Relaxed structures from a DFT study of a free-standing (111) film of 10 cation layers cut from monoclinic (P21/c) HfO2; bare

They can include metastable forms, forms that only their symmetry keeps from distorting, and reference structures, such as a clean host or a free molecule. Many lattices were held, and may come from another functional. Learned potentials proposed many of the starting structures, and made any amorphous part.

A film (40 Hf and 80 O atoms), relaxed in r2SCAN+rVV10:
120
Lattice="7.2621 0 0 -3.1046 6.6914 0 0 0 41.5" pbc="T T F"
O -1.128 6.058 6.997
O -0.319 1.2 7.336
O 1.76 5.366 7.263
O 3.469 2.048 7.521
Hf 1.629 1.059 7.946
Hf 5.185 0.643 8.013
Hf -0.114 4.836 8.191
Hf 3.18 4.074 8.272
O 1.273 3.195 8.602
O 5.229 4.098 8.653
O 0.168 6.616 9.12
O 3.078 5.912 9.272
O 5.482 1.621 9.772
O 1.105 0.949 9.976
O 3.262 3.36 10.197
O -0.131 4.383 10.384
Hf 5.269 3.402 10.707
Hf 1.358 2.916 10.825
Hf 6.507 0.229 10.994
Hf -0.464 6.453 11.11
O -2.355 5.471 11.433
O 1.51 6.531 11.635
O -0.451 2.208 11.829
O 2.348 1.502 12.097
O 1.85 3.956 12.524
O 4.664 3.228 12.771
O -0.398 5.562 13.04
O 3.476 6.653 13.208
Hf -2.304 5.184 13.646
Hf 1.576 5.68 13.575
Hf 2.815 2.536 13.796
Hf 6.202 2.036 13.875
O 4.303 1.072 14.243
O 0.907 2.17 14.427
O 3.109 4.488 14.654
O -1.371 3.754 14.929
O -1.829 6.247 15.333
O 0.965 5.521 15.611
O 6.27 1.142 15.821
O 2.873 2.253 16.011
Hf 0.973 1.283 16.373
Hf 4.363 0.796 16.46
Hf -0.887 4.822 16.61
Hf 2.502 4.328 16.698
O 0.602 3.361 17.057
O 4.466 4.474 17.247
O 2.514 0.095 17.465
O 2.193 6.052 17.746
O 4.851 1.86 18.135
O 0.37 1.123 18.415
O 2.574 3.429 18.634
O -0.824 4.55 18.821
Hf 4.538 3.582 19.187
Hf 0.663 3.088 19.27
Hf 5.783 0.427 19.42
Hf -1.195 6.625 19.504
O 4.166 5.657 19.869
O 3.872 0.087 20.057
O 6.077 2.393 20.275
O 1.594 1.655 20.557
O 1.153 4.157 20.943
O 3.932 3.419 21.226
O -1.124 5.725 21.443
O 5.844 0.155 21.632
Hf 0.838 5.878 21.997
Hf 4.227 5.385 22.08
Hf 2.084 2.724 22.23
Hf 5.472 2.23 22.314
O 3.571 1.262 22.679
O 0.173 2.383 22.867
O 2.378 4.689 23.086
O 5.158 3.952 23.366
O -2.55 6.452 23.754
O 0.234 5.717 24.036
O 5.543 1.337 24.254
O 2.145 2.452 24.443
Hf 0.245 1.484 24.803
Hf 3.634 0.99 24.891
Hf -1.616 5.016 25.041
Hf 1.774 4.529 25.128
O -0.126 3.559 25.49
O 3.738 4.671 25.68
O 1.782 0.292 25.89
O 1.471 6.257 26.169
O 4.118 2.059 26.571
O -0.362 1.324 26.847
O 1.841 3.642 27.073
O -1.556 4.741 27.258
Hf 3.807 3.776 27.626
Hf -0.068 3.277 27.704
Hf 1.171 0.133 27.926
Hf 5.051 0.628 27.855
O 3.428 5.852 28.293
O 3.145 0.251 28.461
O 5.344 2.585 28.73
O 0.897 1.856 28.977
O 0.399 4.311 29.403
O 3.197 3.604 29.672
O -1.869 5.972 29.866
O 5.102 0.342 30.068
Hf 0.105 6.052 30.391
Hf 3.501 5.584 30.507
Hf 1.388 2.897 30.676
Hf 4.739 2.411 30.794
O 2.877 1.43 31.117
O -0.517 2.453 31.304
O 1.64 4.864 31.525
O 4.525 4.192 31.729
O 3.825 6.593 32.229
O -0.527 5.888 32.381
O 4.779 1.715 32.848
O 1.472 2.617 32.898
Hf -0.434 1.739 33.228
Hf 2.86 0.977 33.31
Hf 4.822 5.17 33.488
Hf 1.116 4.754 33.554
O -0.724 3.765 33.98
O 0.985 0.447 34.238
O 3.064 4.613 34.165
O 0.77 6.447 34.503
